Relaxed point defects in Y3Ir2Ga3O12 (Ia-3d)

Each is one defect in a periodic cell, named by the atoms that it adds and removes. Nearby atoms may have rearranged, and its site needn't be the most stable one. Unless it was free, the lattice is the bulk crystal's, which may come from another functional.

One Y vacancy (Ga12Ir8O48Y11, charge -3), loosely relaxed in r2SCAN:
79
Lattice="6.2007 6.2007 -6.2007 6.2007 6.2007 6.2007 6.2007 -6.2007 -6.2007" pbc="T T T"
O 11.847 0.843 -10.634
Ga 10.961 -0.001 -9.3
O 13.603 2.54 -8.98
O 9.66 1.181 -8.567
Ga 12.42 3.104 -7.74
O 8.562 3.392 -7.383
O 8.125 -0.345 -6.968
O 6.946 -4.285 -6.566
O 11.66 1.919 -6.522
O 13.144 4.284 -6.496
Ga 9.314 -1.572 -6.239
Ir 6.211 0 -6.204
Ir 12.384 -0.008 -6.169
Y 9.318 1.531 -6.221
Ga 9.29 4.637 -6.205
Y 15.518 4.668 -6.18
Ir 12.411 6.201 -6.196
O 6.944 1.917 -5.904
O 8.103 5.875 -5.646
O 10.458 -0.357 -5.441
O 14.327 6.546 -5.433
O 8.554 -2.737 -5.018
O 14.762 2.808 -5.017
O 10.049 3.419 -5.018
Ga 6.219 3.097 -4.66
Y 6.217 -3.18 -4.613
Y 12.391 3.121 -4.635
O 6.529 -0.733 -4.281
O 12.756 0.781 -4.263
O 12.049 5.465 -4.28
O 8.952 1.165 -3.879
O 9.855 7.53 -3.944
O 15.86 5.02 -3.832
O 4.99 2.363 -3.459
O 7.403 3.66 -3.419
O 13.583 8.535 -3.442
Ir 9.321 -3.072 -3.11
Y 4.654 0 -3.099
Ga 7.745 0 -3.1
Y 10.855 -0.001 -3.1
Ir 9.322 3.071 -3.091
Ir 15.497 3.104 -3.1
Ga 10.748 6.201 -3.101
Y 13.954 6.201 -3.1
Ir 15.498 9.298 -3.1
O 13.583 3.867 -2.758
O 4.991 -2.363 -2.74
O 11.249 2.344 -2.748
O 2.778 1.18 -2.367
O 8.951 -1.165 -2.322
O 9.856 4.871 -2.257
O 6.529 0.734 -1.919
O 12.048 6.936 -1.92
O 5.649 5.357 -1.767
Y 6.217 3.18 -1.585
Y 12.391 9.281 -1.566
Ga 12.393 3.138 -1.531
O 8.556 2.737 -1.182
O 3.796 3.353 -1.175
O 10.047 8.98 -1.183
O 10.458 0.356 -0.759
O 4.317 -0.362 -0.736
O 8.102 6.525 -0.554
O 11.713 4.278 -0.256
Y 9.287 4.69 -0.08
Ir 12.384 0.008 -0.031
Ga 9.315 1.572 0.039
Ga 9.289 7.764 0.004
Y 3.087 1.51 0.081
O 5.513 1.923 0.258
O 11.661 10.483 0.322
O 6.947 4.285 0.367
O 10.517 6.563 0.737
O 9.998 2.848 1.176
Ga 6.193 3.063 1.533
O 8.979 5.021 2.368
O 5.047 3.857 2.748
Ga 7.762 6.201 3.1
O 6.556 5.419 4.265

One Y vacancy (Ga12Ir8O48Y11, charge -2, atomic moments summing to 1 μB), loosely relaxed in r2SCAN:
79
Lattice="6.2007 6.2007 -6.2007 6.2007 6.2007 6.2007 6.2007 -6.2007 -6.2007" pbc="T T T"
O 11.863 0.836 -10.64
Ga 10.965 0 -9.3
O 13.611 2.55 -8.988
O 9.666 1.181 -8.573
Ga 12.416 3.106 -7.743
O 8.562 3.398 -7.385
O 8.126 -0.341 -6.963
O 6.941 -4.286 -6.568
O 11.665 1.915 -6.526
O 13.145 4.286 -6.505
Ga 9.315 -1.567 -6.237
Ir 6.209 0.001 -6.206
Ir 12.39 -0.009 -6.179
Y 9.315 1.536 -6.228
Ga 9.292 4.639 -6.208
Y 15.515 4.664 -6.173
Ir 12.411 6.2 -6.195
O 6.945 1.914 -5.895
O 8.097 5.881 -5.654
O 10.471 -0.35 -5.447
O 14.327 6.542 -5.437
O 8.56 -2.738 -5.017
O 14.763 2.802 -5.015
O 10.043 3.423 -5.014
Ga 6.216 3.094 -4.657
Y 6.212 -3.164 -4.625
Y 12.396 3.128 -4.642
O 6.535 -0.729 -4.283
O 12.75 0.769 -4.275
O 12.042 5.471 -4.281
O 8.962 1.181 -3.86
O 9.838 7.537 -3.934
O 15.867 5.02 -3.827
O 4.993 2.365 -3.452
O 7.41 3.65 -3.413
O 13.583 8.54 -3.436
Ir 9.313 -3.085 -3.112
Y 4.655 0 -3.1
Ga 7.75 0 -3.1
Y 10.859 0 -3.1
Ir 9.315 3.084 -3.089
Ir 15.499 3.105 -3.1
Ga 10.746 6.201 -3.1
Y 13.955 6.201 -3.1
Ir 15.499 9.296 -3.1
O 11.232 2.353 -2.756
O 13.583 3.862 -2.763
O 4.993 -2.366 -2.747
O 2.773 1.184 -2.372
O 8.962 -1.182 -2.341
O 9.838 4.865 -2.267
O 6.535 0.729 -1.917
O 12.042 6.931 -1.919
O 5.662 5.364 -1.76
Y 6.213 3.164 -1.575
Y 12.395 9.274 -1.558
Ga 12.393 3.137 -1.538
O 8.56 2.739 -1.183
O 3.801 3.365 -1.178
O 10.041 8.976 -1.187
O 10.472 0.35 -0.753
O 4.315 -0.358 -0.734
O 8.095 6.52 -0.547
O 11.707 4.282 -0.271
Y 9.289 4.683 -0.061
Ir 12.391 0.009 -0.02
Ga 9.316 1.567 0.037
Ga 9.291 7.762 0.008
Y 3.089 1.518 0.061
O 5.507 1.919 0.272
O 11.666 10.487 0.327
O 6.941 4.286 0.369
O 10.515 6.558 0.735
O 10.002 2.837 1.179
Ga 6.191 3.064 1.539
O 8.974 5.017 2.372
O 5.029 3.847 2.756
Ga 7.759 6.2 3.101
O 6.549 5.431 4.277

One Ga vacancy (Ga11Ir8O48Y12, charge -3), loosely relaxed in r2SCAN:
79
Lattice="6.2007 6.2007 -6.2007 6.2007 6.2007 6.2007 6.2007 -6.2007 -6.2007" pbc="T T T"
O 12.082 0.727 -10.489
Ir 9.294 -3.099 -9.287
Ga 10.853 0 -9.301
O 13.575 2.364 -8.955
O 9.625 1.188 -8.575
Ga 12.393 3.081 -7.749
O 8.558 3.424 -7.402
O 8.132 -0.348 -6.938
O 13.186 4.267 -6.591
O 6.943 -4.302 -6.526
O 11.643 1.925 -6.521
Ga 9.312 -1.555 -6.221
Ir 6.243 0.021 -6.163
Ir 12.412 0.014 -6.201
Y 9.287 1.531 -6.23
Ga 9.327 4.622 -6.204
Y 15.488 4.669 -6.172
Ir 6.211 6.186 -6.2
O 6.985 1.933 -5.81
O 10.509 -0.352 -5.479
O 8.125 5.815 -5.496
O 14.333 6.548 -5.465
O 8.518 -2.71 -5.035
O 14.759 2.777 -5
O 10.007 3.393 -5.003
Ga 6.193 3.12 -4.653
Y 6.218 -3.131 -4.633
Y 12.362 3.186 -4.628
O 12.221 5.34 -4.418
O 12.733 0.744 -4.276
O 6.528 -0.81 -4.222
O 9.482 7.517 -3.961
O 8.977 1.122 -3.911
O 15.826 5.013 -3.827
O 13.581 8.596 -3.484
O 4.996 2.379 -3.45
O 7.373 3.836 -3.445
Ir 9.262 -3.063 -3.122
Y 4.659 0 -3.1
Ga 7.753 0 -3.1
Y 10.847 0.001 -3.101
Ir 9.262 3.062 -3.078
Y 7.98 6.201 -3.1
Y 13.724 6.2 -3.102
O 4.996 -2.379 -2.751
O 11.191 2.342 -2.73
O 13.581 3.806 -2.717
O 2.772 1.176 -2.36
O 8.978 -1.122 -2.292
O 9.482 4.884 -2.238
O 6.528 0.81 -1.979
O 5.88 5.473 -1.913
O 12.223 7.061 -1.783
Y 6.218 3.13 -1.567
Y 12.362 9.216 -1.574
Ga 12.379 3.098 -1.524
O 8.517 2.711 -1.165
O 3.864 3.419 -1.175
O 10.007 9.008 -1.198
O 4.314 -0.374 -0.76
O 10.509 0.352 -0.722
O 8.125 6.586 -0.705
O 11.701 4.299 -0.294
Y 9.344 4.675 -0.085
Ir 6.243 -0.021 -0.038
Ga 9.312 1.554 0.02
Ga 9.327 7.779 0.003
Y 3.144 1.525 0.086
O 5.5 1.902 0.294
O 6.944 4.302 0.326
O 11.644 10.476 0.32
O 10.515 6.574 0.76
O 10.066 2.781 1.175
Ga 6.178 3.103 1.524
O 8.973 5.024 2.359
O 4.99 3.859 2.729
Ir 9.294 3.099 3.086
Ga 7.752 6.201 3.1
O 6.532 5.458 4.276

One Ga vacancy (Ga11Ir8O48Y12, charge -2, atomic moments summing to 1 μB), loosely relaxed in r2SCAN:
79
Lattice="6.2007 6.2007 -6.2007 6.2007 6.2007 6.2007 6.2007 -6.2007 -6.2007" pbc="T T T"
O 12.091 0.728 -10.489
Ir 9.295 -3.1 -9.289
Ga 10.862 0 -9.301
O 13.583 2.387 -8.961
O 9.634 1.191 -8.576
Ga 12.392 3.089 -7.751
O 8.56 3.421 -7.398
O 8.131 -0.346 -6.938
O 13.182 4.288 -6.599
O 6.934 -4.297 -6.53
O 11.655 1.927 -6.523
Ga 9.313 -1.554 -6.219
Ir 6.238 0.019 -6.178
Ir 12.411 0.013 -6.201
Y 9.303 1.533 -6.23
Ga 9.323 4.624 -6.2
Y 15.504 4.668 -6.172
Ir 6.21 6.188 -6.202
O 6.981 1.914 -5.803
O 10.507 -0.351 -5.472
O 8.122 5.819 -5.488
O 14.332 6.546 -5.464
O 8.517 -2.71 -5.03
O 14.761 2.78 -5.004
O 10.011 3.398 -4.998
Ga 6.191 3.112 -4.65
Y 6.208 -3.127 -4.639
Y 12.371 3.185 -4.635
O 12.21 5.366 -4.418
O 12.728 0.748 -4.277
O 6.527 -0.786 -4.239
O 8.975 1.141 -3.892
O 9.489 7.529 -3.95
O 15.835 5.01 -3.825
O 13.583 8.596 -3.469
O 4.996 2.377 -3.443
O 7.382 3.813 -3.44
Ir 9.268 -3.071 -3.125
Y 4.648 0 -3.1
Ga 7.753 0 -3.1
Y 10.854 0 -3.101
Ir 9.268 3.07 -3.076
Y 7.974 6.201 -3.1
Y 13.752 6.201 -3.1
O 4.995 -2.377 -2.759
O 11.182 2.359 -2.735
O 13.582 3.806 -2.733
O 2.766 1.18 -2.363
O 8.976 -1.141 -2.309
O 9.488 4.872 -2.25
O 6.526 0.785 -1.961
O 5.89 5.472 -1.913
O 12.211 7.036 -1.783
Y 6.208 3.127 -1.562
Y 12.372 9.216 -1.567
Ga 12.382 3.104 -1.532
O 8.517 2.71 -1.171
O 3.861 3.416 -1.172
O 10.011 9.003 -1.203
O 4.314 -0.37 -0.751
O 10.507 0.351 -0.73
O 8.123 6.582 -0.713
O 11.698 4.317 -0.311
Y 9.328 4.673 -0.073
Ir 6.237 -0.019 -0.022
Ga 9.313 1.553 0.018
Ga 9.323 7.777 0
Y 3.127 1.527 0.073
O 5.498 1.883 0.31
O 6.934 4.297 0.329
O 11.656 10.474 0.321
O 10.515 6.571 0.751
O 10.062 2.784 1.172
Ga 6.181 3.096 1.531
O 8.967 5.02 2.361
O 4.981 3.841 2.734
Ir 9.295 3.1 3.088
Ga 7.747 6.201 3.1
O 6.527 5.453 4.276

One interstitial O atom (Ga12Ir8O49Y12, charge -2), loosely relaxed in r2SCAN:
81
Lattice="6.2007 6.2007 -6.2007 6.2007 6.2007 6.2007 6.2007 -6.2007 -6.2007" pbc="T T T"
O 12.034 0.517 -10.747
Ir 9.311 -3.077 -9.307
Ir 9.274 3.112 -9.272
Ga 10.839 0.118 -9.234
O 13.842 2.588 -8.944
O 11.908 1.556 -8.817
O 9.406 1.186 -8.496
Ga 12.325 2.99 -7.745
O 8.538 3.455 -7.364
O 8.081 -0.38 -6.917
O 13.115 4.25 -6.556
O 6.946 -4.311 -6.526
O 11.59 1.918 -6.312
Ga 9.29 -1.572 -6.206
Ir 12.365 -0.006 -6.181
Y 9.277 1.551 -6.184
Ga 9.298 4.675 -6.198
Y 15.508 4.654 -6.215
O 6.932 1.902 -5.877
O 8.1 5.871 -5.487
O 14.319 6.504 -5.486
O 10.458 -0.353 -5.449
O 8.573 -2.767 -5.009
O 14.774 2.805 -5.026
O 10.012 3.483 -4.989
Ga 6.214 3.13 -4.679
Y 12.383 3.143 -4.629
Y 6.121 -3.274 -4.477
O 6.542 -0.763 -4.291
O 12.776 0.805 -4.304
O 12.026 5.469 -4.292
O 9.621 7.416 -3.856
O 8.969 1.202 -3.841
O 15.849 5.057 -3.823
O 5.021 2.383 -3.466
O 13.598 8.499 -3.485
O 7.384 3.862 -3.449
Y 4.671 0.005 -3.109
Ga 7.772 -0.026 -3.122
Y 10.904 0.009 -3.125
Ir 9.284 3.123 -3.088
Ga 10.791 6.207 -3.109
Y 13.921 6.163 -3.09
Y 7.566 6.388 -3.027
O 4.942 -2.212 -2.68
O 11.211 2.383 -2.739
O 13.585 3.836 -2.733
O 9.034 -1.151 -2.371
O 2.778 1.196 -2.386
O 9.573 5.046 -2.346
O 6.559 0.725 -1.931
O 5.773 5.319 -1.851
O 12.03 6.925 -1.917
Y 6.202 3.103 -1.579
Y 12.419 9.297 -1.61
Ga 12.402 3.097 -1.498
O 8.562 2.741 -1.175
O 3.825 3.4 -1.183
O 10.085 8.977 -1.201
O 10.493 0.33 -0.792
O 4.275 -0.297 -0.731
O 8.078 6.57 -0.711
O 11.639 4.26 -0.281
Ir 6.198 -0.018 -0.02
Ga 9.317 1.526 0
Y 3.075 1.552 0.018
Y 9.315 4.653 -0.023
Ir 12.38 6.182 0.009
Ga 9.293 7.783 -0.024
O 5.478 1.91 0.312
O 6.995 4.292 0.287
O 11.665 10.456 0.259
O 10.467 6.567 0.728
O 10.007 2.738 1.215
Ga 6.274 3.093 1.492
O 9.008 5.014 2.298
O 5.163 3.915 2.681
Ga 7.801 6.212 3.019
Ir 3.241 3.175 3.058
O 6.614 5.391 4.134
Ir 6.231 6.132 6.059

One interstitial O atom (Ga12Ir8O49Y12, charge -1, atomic moments summing to 1 μB), loosely relaxed in r2SCAN:
81
Lattice="6.2007 6.2007 -6.2007 6.2007 6.2007 6.2007 6.2007 -6.2007 -6.2007" pbc="T T T"
O 12.042 0.504 -10.757
Ir 9.312 -3.075 -9.308
Ir 9.277 3.111 -9.273
Ga 10.838 0.116 -9.224
O 13.843 2.612 -8.951
O 11.923 1.558 -8.838
O 9.41 1.189 -8.496
Ga 12.31 2.991 -7.744
O 8.54 3.457 -7.37
O 8.082 -0.38 -6.913
O 13.114 4.251 -6.566
O 6.94 -4.321 -6.534
O 11.589 1.915 -6.317
Ga 9.294 -1.571 -6.21
Ir 12.366 -0.004 -6.183
Y 9.277 1.549 -6.18
Ga 9.305 4.671 -6.2
Y 15.497 4.654 -6.2
O 6.929 1.902 -5.872
O 8.095 5.873 -5.504
O 14.319 6.506 -5.483
O 10.464 -0.361 -5.442
O 8.588 -2.774 -5.004
O 14.775 2.805 -5.027
O 10.01 3.482 -4.989
Ga 6.214 3.13 -4.674
Y 12.384 3.145 -4.631
Y 6.114 -3.253 -4.493
O 6.545 -0.767 -4.293
O 12.772 0.798 -4.302
O 12.027 5.473 -4.294
O 8.97 1.203 -3.833
O 15.858 5.056 -3.822
O 9.624 7.428 -3.847
O 5.02 2.389 -3.463
O 7.386 3.868 -3.45
O 13.6 8.518 -3.479
Y 4.671 0.01 -3.114
Ga 7.77 -0.026 -3.124
Y 10.899 0.034 -3.137
Ir 9.283 3.126 -3.087
Ga 10.797 6.204 -3.106
Y 13.923 6.161 -3.088
Y 7.576 6.359 -3.025
O 4.937 -2.213 -2.684
O 11.207 2.383 -2.739
O 13.587 3.835 -2.736
O 9.039 -1.168 -2.386
O 2.776 1.198 -2.386
O 9.572 5.048 -2.35
O 6.561 0.719 -1.93
O 5.779 5.322 -1.853
O 12.032 6.929 -1.915
Y 6.205 3.1 -1.576
Y 12.434 9.277 -1.594
Ga 12.401 3.102 -1.504
O 8.565 2.745 -1.174
O 3.825 3.401 -1.185
O 10.079 8.981 -1.209
O 10.499 0.326 -0.787
O 4.282 -0.3 -0.729
O 8.073 6.579 -0.72
O 11.642 4.26 -0.281
Ir 6.2 -0.018 -0.02
Ga 9.314 1.528 -0.001
Y 3.087 1.551 -0.001
Y 9.311 4.655 -0.021
Ir 12.381 6.182 0.01
Ga 9.292 7.781 -0.02
O 5.479 1.906 0.318
O 6.987 4.295 0.295
O 11.673 10.466 0.258
O 10.468 6.567 0.725
O 10.011 2.732 1.219
Ga 6.267 3.093 1.495
O 9.002 5.01 2.305
O 5.123 3.878 2.698
Ga 7.799 6.212 3.023
Ir 3.223 3.163 3.067
O 6.601 5.408 4.157
Ir 6.227 6.136 6.063

One interstitial Y atom (Ga12Ir8O48Y13, charge +3), loosely relaxed in r2SCAN:
81
Lattice="6.2007 6.2007 -6.2007 6.2007 6.2007 6.2007 6.2007 -6.2007 -6.2007" pbc="T T T"
O 12.131 0.295 -10.558
O 13.446 2.325 -9.025
Y 11.203 1.328 -8.926
O 9.203 1.334 -8.373
Ga 12.561 3.383 -7.746
O 8.432 3.579 -7.339
O 8.056 -0.44 -6.949
O 11.659 2.008 -6.751
O 6.927 -4.295 -6.519
O 13.166 4.429 -6.45
Ga 9.354 -1.538 -6.266
Ir 12.392 0.049 -6.279
Ga 9.348 4.674 -6.183
Y 15.427 4.705 -6.218
Y 9.207 1.559 -6.146
O 6.949 1.81 -5.99
O 10.484 -0.27 -5.518
O 8.163 5.88 -5.459
O 14.308 6.63 -5.424
O 8.612 -2.732 -5.043
O 14.681 2.783 -5.048
O 10.034 3.405 -5.007
Y 6.369 -2.808 -4.785
Ga 6.457 2.878 -4.67
Y 12.358 3.1 -4.651
O 12.697 0.773 -4.395
O 6.506 -0.64 -4.265
O 12.053 5.484 -4.324
O 15.746 5.024 -3.864
O 9.658 7.432 -3.851
O 8.892 1.248 -3.832
Ga 5.153 4.845 -3.737
O 5.061 2.803 -3.43
O 7.438 3.822 -3.429
O 13.505 8.698 -3.419
Ir 9.242 -3.087 -3.106
Y 4.589 -0.008 -3.067
Y 10.807 0.011 -3.115
Ga 7.716 0.08 -3.055
Ir 9.346 3.114 -3.058
Ir 15.408 3.109 -3.12
Y 7.92 6.157 -3.134
Ga 10.888 6.248 -3.121
Y 13.919 6.179 -3.088
O 5.012 -2.368 -2.768
O 11.205 2.297 -2.779
O 13.512 3.792 -2.792
O 2.744 1.185 -2.397
O 8.861 -1.171 -2.349
O 9.717 5.03 -2.348
O 5.849 5.46 -2.038
O 6.466 0.848 -1.936
O 12.058 6.971 -1.907
Ga 12.363 3.037 -1.565
Y 12.357 9.372 -1.569
Y 6.281 3.08 -1.435
O 3.847 3.429 -1.243
O 10.014 9.047 -1.181
O 8.651 2.795 -1.093
O 4.319 -0.318 -0.751
O 8.136 6.553 -0.779
O 10.511 0.297 -0.725
O 11.57 4.253 -0.386
Ir 6.197 0.113 0.023
Y 3.093 1.564 -0.033
Y 9.313 4.712 -0.001
Ir 12.362 6.159 -0.041
Ga 9.295 7.8 -0.008
Ga 9.402 1.561 0.092
O 5.411 1.993 0.37
O 6.907 4.38 0.359
O 11.745 10.473 0.54
O 10.505 6.641 0.78
O 10.216 2.587 1.422
Ga 6.119 3.201 1.571
O 8.985 5.05 2.289
O 4.894 3.884 2.785
Ga 7.726 6.24 2.991
Ir 9.172 3.201 3.17
O 6.51 5.499 4.152
Ir 6.269 6.146 6.119

One interstitial Ga atom (Ga13Ir8O48Y12, charge +3), loosely relaxed in r2SCAN:
81
Lattice="6.2007 6.2007 -6.2007 6.2007 6.2007 6.2007 6.2007 -6.2007 -6.2007" pbc="T T T"
Ir 12.384 0.016 -12.339
O 11.869 0.588 -10.296
Ga 10.772 -0.601 -9.258
O 13.504 2.373 -9.094
Ga 11.405 1.783 -8.848
O 9.707 0.988 -8.569
Ga 12.792 3.467 -7.764
O 8.56 3.416 -7.395
O 8.088 -0.341 -6.99
O 11.786 1.951 -6.958
O 6.911 -4.263 -6.495
Ga 9.347 -1.515 -6.272
O 13.226 4.413 -6.348
Y 9.199 1.533 -6.153
Ga 9.349 4.632 -6.21
Y 15.547 4.677 -6.202
O 6.928 1.9 -5.852
O 10.508 -0.287 -5.508
O 8.131 5.839 -5.47
O 14.341 6.628 -5.405
O 8.612 -2.706 -5.061
O 14.7 2.684 -5.05
O 10.089 3.359 -5.061
Y 6.341 -2.754 -4.857
Y 12.411 3.023 -4.645
Ga 6.205 3.069 -4.623
O 6.529 -0.609 -4.282
O 12.748 0.695 -4.279
O 12.031 5.447 -4.277
O 8.982 1.18 -3.852
O 15.633 4.859 -3.92
O 9.63 7.401 -3.86
O 5.004 2.374 -3.401
O 7.395 3.82 -3.432
O 13.612 8.609 -3.401
Y 7.808 6.108 -3.169
Ir 9.3 -3.097 -3.138
Y 10.836 -0.017 -3.104
Y 4.632 0.1 -3.083
Ga 7.748 0.083 -3.072
Ir 9.321 3.087 -3.119
Ga 10.834 6.21 -3.1
Y 13.867 6.19 -3.14
O 5.14 -2.392 -2.787
O 11.198 2.29 -2.798
O 13.544 3.771 -2.812
O 9.633 5.002 -2.384
O 8.841 -1.218 -2.33
O 2.735 1.128 -2.296
O 6.536 0.769 -1.87
O 5.934 5.414 -1.88
O 12.042 6.981 -1.926
Ga 12.369 3.038 -1.595
Y 6.267 3.053 -1.494
Y 12.377 9.319 -1.51
O 3.857 3.479 -1.274
O 8.59 2.785 -1.184
O 10.02 8.994 -1.208
O 8.126 6.542 -0.817
O 4.337 -0.341 -0.724
O 10.493 0.347 -0.727
O 11.616 4.331 -0.487
Y 3.102 1.552 0.002
Ga 9.347 1.594 0.031
Y 9.299 4.682 -0.037
Ir 6.236 6.233 -0.022
Ir 12.381 6.22 -0.035
Ga 9.305 7.744 -0.039
Ir 6.215 0.08 0.069
O 5.429 1.974 0.371
O 6.944 4.349 0.403
O 11.651 10.502 0.413
O 10.482 6.549 0.744
O 10.121 2.826 1.201
Ga 6.189 3.143 1.586
O 9.005 4.972 2.431
O 4.994 3.854 2.813
Ir 9.286 3.101 3.094
Ga 7.734 6.151 3.143
Ir 9.224 9.195 3.071
O 6.51 5.487 4.371

One interstitial Ga atom (Ga13Ir8O48Y12, charge +1), loosely relaxed in r2SCAN:
81
Lattice="6.2007 6.2007 -6.2007 6.2007 6.2007 6.2007 6.2007 -6.2007 -6.2007" pbc="T T T"
O 12.233 0.617 -10.664
Ga 11.135 -0.383 -9.521
O 13.598 2.385 -8.983
Ga 10.862 1.524 -8.363
O 9.014 1.398 -8.201
Ga 12.608 3.346 -7.775
O 8.443 3.591 -7.322
O 8.047 -0.47 -6.912
O 11.689 2.017 -6.693
O 7.003 -4.279 -6.581
O 13.226 4.377 -6.449
Ga 9.344 -1.558 -6.216
Ga 9.378 4.684 -6.184
Y 15.547 4.673 -6.202
Y 8.987 1.57 -5.976
O 6.804 1.888 -5.877
O 10.478 -0.246 -5.533
O 8.186 5.895 -5.485
O 14.366 6.566 -5.408
O 8.588 -2.77 -5.021
O 14.748 2.753 -5.033
O 10.069 3.398 -5.027
Y 6.223 -3.13 -4.696
Ga 6.176 3.105 -4.653
Y 12.401 3.093 -4.653
O 12.717 0.772 -4.393
O 6.519 -0.797 -4.279
O 12.073 5.457 -4.293
O 15.834 4.964 -3.854
O 9.692 7.4 -3.87
O 8.914 1.154 -3.763
O 7.452 3.798 -3.526
O 13.537 8.669 -3.464
O 5.023 2.373 -3.415
Ga 7.724 -0.067 -3.074
Y 4.642 0.039 -3.115
Y 10.849 0.007 -3.126
Ir 9.337 3.079 -3.099
Y 7.866 6.18 -3.141
Ga 10.885 6.218 -3.107
Y 13.937 6.151 -3.084
O 11.245 2.333 -2.77
O 13.587 3.823 -2.815
O 5.012 -2.316 -2.704
O 2.743 1.158 -2.382
O 9.697 4.99 -2.387
O 8.947 -1.223 -2.338
O 6.105 5.233 -1.957
O 6.543 0.719 -1.909
O 12.071 6.945 -1.9
Ga 12.432 3.092 -1.573
Y 12.376 9.335 -1.584
Y 6.3 3.023 -1.547
O 8.618 2.755 -1.168
O 3.885 3.445 -1.221
O 10.058 8.992 -1.19
O 10.532 0.348 -0.75
O 8.149 6.535 -0.787
O 4.356 -0.309 -0.74
O 11.654 4.236 -0.342
Ir 6.219 6.211 -0.093
Ir 6.242 0.056 0.034
Y 3.128 1.565 -0.032
Ga 9.365 1.559 0.048
Y 9.331 4.66 -0.02
Ir 12.365 6.152 0.001
Ga 9.308 7.765 -0.022
O 5.466 1.954 0.329
O 6.959 4.351 0.328
O 11.677 10.534 0.358
O 10.48 6.565 0.745
O 10.023 2.788 1.28
Ga 6.166 3.18 1.515
O 9.008 5.033 2.302
O 4.971 3.886 2.724
Ga 7.743 6.213 2.995
Ir 3.115 3.095 3.081
Ir 9.295 9.27 3.089
Ir 9.178 3.189 3.179
O 6.524 5.443 4.131
Ir 6.3 6.184 6.083

One interstitial Ga atom (Ga13Ir8O48Y12, charge +2, atomic moments summing to 0.9 μB), loosely relaxed in r2SCAN:
81
Lattice="6.2007 6.2007 -6.2007 6.2007 6.2007 6.2007 6.2007 -6.2007 -6.2007" pbc="T T T"
O 11.939 0.466 -10.4
Ga 10.792 -0.585 -9.32
O 13.592 2.47 -9.016
Ga 11.354 1.736 -8.765
O 9.639 0.951 -8.559
Ga 12.675 3.477 -7.746
O 8.588 3.425 -7.396
O 8.079 -0.347 -6.977
O 11.722 1.996 -6.792
O 6.898 -4.277 -6.462
O 13.232 4.419 -6.358
Ga 9.327 -1.53 -6.269
Ir 12.423 0.025 -6.23
Ga 9.356 4.646 -6.203
Y 15.541 4.666 -6.226
Ir 6.195 6.177 -6.175
Y 9.206 1.536 -6.146
O 6.939 1.908 -5.864
O 10.498 -0.303 -5.509
O 8.126 5.829 -5.462
O 14.353 6.613 -5.408
O 14.702 2.689 -5.056
O 8.582 -2.701 -5.047
O 10.073 3.38 -5.038
Y 6.29 -2.822 -4.765
Y 12.398 3.04 -4.641
Ga 6.218 3.082 -4.638
O 6.533 -0.627 -4.306
O 12.746 0.718 -4.309
O 12.025 5.451 -4.281
O 8.98 1.187 -3.853
O 15.635 4.842 -3.935
O 9.612 7.403 -3.851
O 5.011 2.391 -3.415
O 7.407 3.817 -3.434
O 13.659 8.605 -3.422
Y 7.785 6.125 -3.151
Ir 3.128 -3.085 -3.101
Ir 9.325 -3.072 -3.136
Y 10.844 -0.025 -3.111
Y 4.626 0.11 -3.09
Ga 7.748 0.064 -3.092
Ir 9.324 3.087 -3.109
Ga 10.827 6.222 -3.108
Y 13.867 6.172 -3.135
O 11.209 2.294 -2.78
O 13.547 3.769 -2.791
O 5.088 -2.179 -2.721
O 8.892 -1.19 -2.35
O 9.639 5.006 -2.38
O 2.717 1.122 -2.296
O 6.541 0.759 -1.884
O 5.904 5.351 -1.882
O 12.046 6.989 -1.944
Ga 12.378 3.035 -1.564
Y 6.26 3.04 -1.505
Y 12.395 9.322 -1.537
O 3.829 3.437 -1.254
O 8.59 2.768 -1.178
O 10.038 8.989 -1.214
O 8.116 6.536 -0.818
O 4.327 -0.295 -0.688
O 10.498 0.335 -0.735
O 11.636 4.321 -0.442
Ga 9.295 7.748 -0.054
Y 3.079 1.557 0.023
Ga 9.357 1.58 0.029
Y 9.315 4.677 -0.049
Ir 12.38 6.225 -0.041
Ir 6.221 0.085 0.067
O 5.436 1.979 0.377
O 6.964 4.344 0.359
O 11.656 10.475 0.37
O 10.474 6.559 0.736
O 10.113 2.831 1.19
Ga 6.237 3.145 1.568
O 8.996 4.972 2.394
O 5.052 3.863 2.78
Ga 7.733 6.155 3.102
Ir 9.225 9.19 3.071
O 6.522 5.465 4.304
